Relaxed structures: Pm-3m BaZrO3(110) on P42/nmc ZrO2(001)

3 cells of BaZrO3(110) on 6 of ZrO2(001), with [1-11] along [100]; the film is strained by +5.0% and −1.0% in the plane and −1.1% along its normal. The learned potential PET-MAD placed the film on the substrate, for up to three pairs of terminations. DFT then relaxed up to 6 Å on each side of the interface, with the rest of the substrate held and the rest of the film rigid, and the same atoms of each slab alone.

The interface (21 Ba, 147 O and 63 Zr atoms), relaxed in r2SCAN+rVV10:
231
Lattice="7.1917 0 0 0 10.7875 0 0 0 51.84" pbc="T T F"
O 1.779 0.008 6.78
O 5.375 0.008 6.78
O 1.779 3.604 6.78
O 5.375 3.604 6.78
O 1.779 7.199 6.78
O 5.375 7.199 6.78
Zr 1.781 1.804 7.727
Zr 5.377 1.804 7.727
Zr 1.781 5.4 7.727
Zr 5.377 5.4 7.727
Zr 1.781 8.995 7.727
Zr 5.377 8.995 7.727
O 3.58 1.808 8.665
O 7.176 1.808 8.665
O 3.58 5.404 8.665
O 7.176 5.404 8.665
O 3.58 9 8.665
O 7.176 9 8.665
O 1.781 0.009 9.397
O 5.377 0.009 9.397
O 1.781 3.605 9.397
O 5.377 3.605 9.397
O 1.781 7.201 9.397
O 5.377 7.201 9.397
Zr 3.577 0.001 10.367
Zr 7.173 0.001 10.367
Zr 3.577 3.597 10.367
Zr 7.173 3.597 10.367
Zr 3.577 7.193 10.367
Zr 7.173 7.193 10.367
O 3.589 1.799 11.372
O 7.185 1.799 11.372
O 3.589 5.395 11.372
O 7.185 5.395 11.372
O 3.589 8.991 11.372
O 7.185 8.991 11.372
O 1.796 0 11.977
O 5.392 0 11.977
O 1.796 3.596 11.977
O 5.392 3.596 11.977
O 1.796 7.192 11.977
O 5.392 7.192 11.977
Zr 1.798 1.798 12.987
Zr 5.394 1.798 12.987
Zr 1.798 5.394 12.987
Zr 5.394 5.394 12.987
Zr 1.798 8.99 12.987
Zr 5.394 8.99 12.987
O 0 1.798 14.028
O 3.596 1.798 14.028
O 0 5.394 14.028
O 3.596 5.394 14.028
O 0 8.99 14.028
O 3.596 8.99 14.028
O 1.798 0 14.546
O 5.394 0 14.546
O 1.798 3.596 14.546
O 5.394 3.596 14.546
O 1.798 7.192 14.546
O 5.394 7.192 14.546
Zr 0 0 15.587
Zr 3.596 0 15.587
Zr 0 3.596 15.587
Zr 3.596 3.596 15.587
Zr 0 7.192 15.587
Zr 3.596 7.192 15.587
O 0 1.798 16.628
O 3.596 1.798 16.628
O 0 5.394 16.628
O 3.596 5.394 16.628
O 0 8.99 16.628
O 3.596 8.99 16.628
O 1.798 0 17.147
O 5.394 0 17.147
O 1.798 3.596 17.147
O 5.394 3.596 17.147
O 1.798 7.192 17.147
O 5.394 7.192 17.147
Zr 1.798 1.798 18.188
Zr 5.394 1.798 18.188
Zr 1.798 5.394 18.188
Zr 5.394 5.394 18.188
Zr 1.798 8.99 18.188
Zr 5.394 8.99 18.188
O 0.008 5.2 19.132
O 3.591 1.698 19.239
O 0.003 1.787 19.205
O 3.593 5.453 19.244
O 3.587 8.874 19.16
O 7.187 9.019 19.279
O 5.333 3.56 19.709
O 5.402 10.766 19.664
O 1.877 3.574 19.828
O 5.502 7.107 19.843
O 1.725 7.154 19.767
O 1.831 10.718 19.86
Zr 7.146 3.641 20.649
Zr 3.565 7.21 20.701
Zr 7.144 10.785 20.712
Zr 3.668 0.006 20.848
Zr 3.613 3.672 20.922
Zr 0.029 7.289 20.962
O 4.179 8.908 21.576
O 0.328 1.859 21.712
O 0.154 5.375 21.702
O 3.666 1.825 21.922
O 3.859 5.53 21.875
O 0.166 9.124 21.964
O 5.497 0.104 22.182
O 5.584 3.566 22.25
O 2.034 7.376 22.416
O 2.249 3.738 22.652
O 2.323 10.619 22.661
O 5.908 7.149 22.784
Zr 1.822 1.767 23.202
Zr 5.494 9.099 23.262
Zr 5.604 1.785 23.406
Zr 5.997 5.184 23.435
Zr 2.411 5.672 23.508
Zr 1.798 9.014 23.839
O 0.069 0.888 23.999
O 3.811 8.791 24.21
O 0.609 5.124 24.263
O 4.134 5.338 24.714
O 4.579 0.744 24.832
O 5.961 3.353 24.816
O 6.911 8.847 24.806
O 2.055 2.079 25.138
O 1.911 7.186 25.08
O 1.964 9.907 25.887
Zr 3.143 0.799 26.318
Ba 6.779 0.544 26.445
Zr 0.436 7.679 26.425
Ba 1.671 4.167 26.547
Zr 5.224 4.203 26.493
Ba 4.06 7.763 26.501
O 6.422 6.127 26.576
O 4.064 2.649 26.895
O 4.025 5.31 27.811
O 6.66 8.91 27.832
O 4.18 10.514 27.818
O 1.736 1.497 27.921
O 6.586 3.455 27.862
O 1.712 7.084 27.939
Ba 1.771 9.667 29.344
Zr 5.351 9.662 29.334
O 6.518 0.709 29.419
Zr 0.552 2.431 29.351
Ba 4.144 2.409 29.445
O 1.739 4.294 29.391
Ba 6.529 6.03 29.412
Zr 2.924 6.062 29.374
O 4.174 7.887 29.39
O 1.748 1.584 30.823
O 6.543 3.382 30.823
O 4.145 5.18 30.823
O 1.748 6.978 30.823
O 6.543 8.776 30.823
O 4.145 10.574 30.823
Zr 2.947 0.685 32.29
Ba 6.543 0.685 32.29
O 4.145 2.483 32.29
Ba 1.748 4.281 32.29
Zr 5.344 4.281 32.29
O 6.543 6.079 32.29
Zr 0.55 7.877 32.29
Ba 4.145 7.877 32.29
O 1.748 9.675 32.29
O 1.748 1.584 33.757
O 6.543 3.382 33.757
O 4.145 5.18 33.757
O 1.748 6.978 33.757
O 6.543 8.776 33.757
O 4.145 10.574 33.757
O 6.543 0.685 35.224
Zr 0.55 2.483 35.224
Ba 4.145 2.483 35.224
O 1.748 4.281 35.224
Zr 2.947 6.079 35.224
Ba 6.543 6.079 35.224
O 4.145 7.877 35.224
Ba 1.748 9.675 35.224
Zr 5.344 9.675 35.224
O 1.748 1.584 36.692
O 6.543 3.382 36.692
O 4.145 5.18 36.692
O 1.748 6.978 36.692
O 6.543 8.776 36.692
O 4.145 10.574 36.692
Zr 2.947 0.685 38.159
Ba 6.543 0.685 38.159
O 4.145 2.483 38.159
Ba 1.748 4.281 38.159
Zr 5.344 4.281 38.159
O 6.543 6.079 38.159
Zr 0.55 7.877 38.159
Ba 4.145 7.877 38.159
O 1.748 9.675 38.159
O 1.748 1.584 39.626
O 6.543 3.382 39.626
O 4.145 5.18 39.626
O 1.748 6.978 39.626
O 6.543 8.776 39.626
O 4.145 10.574 39.626
O 6.538 0.702 41.105
Zr 0.575 2.469 41.112
Ba 4.148 2.454 41.051
O 1.744 4.297 41.105
Ba 6.545 6.05 41.051
Zr 2.973 6.065 41.112
O 4.141 7.893 41.105
Ba 1.75 9.645 41.051
Zr 5.37 9.661 41.112
O 6.357 3.528 42.325
O 1.562 7.124 42.325
O 3.959 10.72 42.325
O 1.583 1.756 42.759
O 3.98 5.352 42.759
O 6.377 8.948 42.759
Zr 3.089 0.548 43.963
O 4.046 2.576 44.023
Zr 5.487 4.144 43.963
O 6.444 6.172 44.023
Zr 0.692 7.739 43.963
O 1.649 9.768 44.023
Ba 6.562 0.72 44.098
Ba 1.768 4.316 44.098
Ba 4.165 7.912 44.098
O 6.791 3.262 45.056
O 1.997 6.858 45.056
O 4.394 10.454 45.056

The strained slab of Pm-3m BaZrO3(110) alone (21 Ba, 63 O and 21 Zr atoms), relaxed in r2SCAN+rVV10:
105
Lattice="7.1917 0 0 0 10.7875 0 0 0 33.6" pbc="T T F"
O 6.77 3.269 6.97
O 1.975 6.866 6.97
O 4.372 10.461 6.97
Ba 6.548 0.712 7.93
Ba 1.754 4.308 7.929
Ba 4.15 7.905 7.927
O 4.037 2.57 8.021
O 6.435 6.165 8.022
O 1.642 9.761 8.023
Zr 3.072 0.542 8.072
Zr 5.469 4.137 8.072
Zr 0.674 7.733 8.073
O 1.569 1.753 9.268
O 3.966 5.349 9.267
O 6.363 8.945 9.267
O 6.346 3.519 9.706
O 1.551 7.115 9.706
O 3.95 10.713 9.705
O 6.531 0.696 10.924
Zr 0.563 2.459 10.918
O 1.736 4.293 10.923
Zr 2.961 6.055 10.918
O 4.133 7.889 10.923
Zr 5.357 9.65 10.918
Ba 4.136 2.441 10.977
Ba 6.535 6.034 10.978
Ba 1.738 9.633 10.977
O 1.74 1.579 12.4
O 6.534 3.377 12.4
O 4.137 5.175 12.4
O 1.74 6.973 12.4
O 6.534 8.771 12.4
O 4.137 10.569 12.4
Zr 2.938 0.68 13.867
Ba 6.534 0.68 13.867
O 4.137 2.478 13.867
Ba 1.74 4.276 13.867
Zr 5.335 4.276 13.867
O 6.534 6.074 13.867
Zr 0.541 7.872 13.867
Ba 4.137 7.872 13.867
O 1.74 9.67 13.867
O 1.74 1.579 15.335
O 6.534 3.377 15.335
O 4.137 5.175 15.335
O 1.74 6.973 15.335
O 6.534 8.771 15.335
O 4.137 10.569 15.335
O 6.534 0.68 16.802
Zr 0.541 2.478 16.802
Ba 4.137 2.478 16.802
O 1.74 4.276 16.802
Zr 2.938 6.074 16.802
Ba 6.534 6.074 16.802
O 4.137 7.872 16.802
Ba 1.74 9.67 16.802
Zr 5.335 9.67 16.802
O 1.74 1.579 18.269
O 6.534 3.377 18.269
O 4.137 5.175 18.269
O 1.74 6.973 18.269
O 6.534 8.771 18.269
O 4.137 10.569 18.269
Zr 2.938 0.68 19.736
Ba 6.534 0.68 19.736
O 4.137 2.478 19.736
Ba 1.74 4.276 19.736
Zr 5.335 4.276 19.736
O 6.534 6.074 19.736
Zr 0.541 7.872 19.736
Ba 4.137 7.872 19.736
O 1.74 9.67 19.736
O 1.74 1.579 21.203
O 6.534 3.377 21.203
O 4.137 5.175 21.203
O 1.74 6.973 21.203
O 6.534 8.771 21.203
O 4.137 10.569 21.203
Ba 4.139 2.448 22.628
Ba 6.536 6.044 22.628
Ba 1.742 9.64 22.628
O 6.529 0.696 22.683
Zr 0.567 2.464 22.689
O 1.735 4.292 22.683
Zr 2.964 6.06 22.689
O 4.132 7.888 22.683
Zr 5.361 9.656 22.689
O 6.348 3.523 23.902
O 1.554 7.119 23.902
O 3.951 10.715 23.902
O 1.574 1.751 24.336
O 3.971 5.347 24.336
O 6.368 8.943 24.336
Zr 3.081 0.542 25.54
Zr 5.478 4.138 25.54
Zr 0.683 7.734 25.54
O 4.038 2.571 25.601
O 6.435 6.167 25.601
O 1.641 9.763 25.601
Ba 6.554 0.715 25.675
Ba 1.759 4.311 25.675
Ba 4.156 7.906 25.675
O 6.783 3.257 26.634
O 1.988 6.853 26.634
O 4.386 10.449 26.634
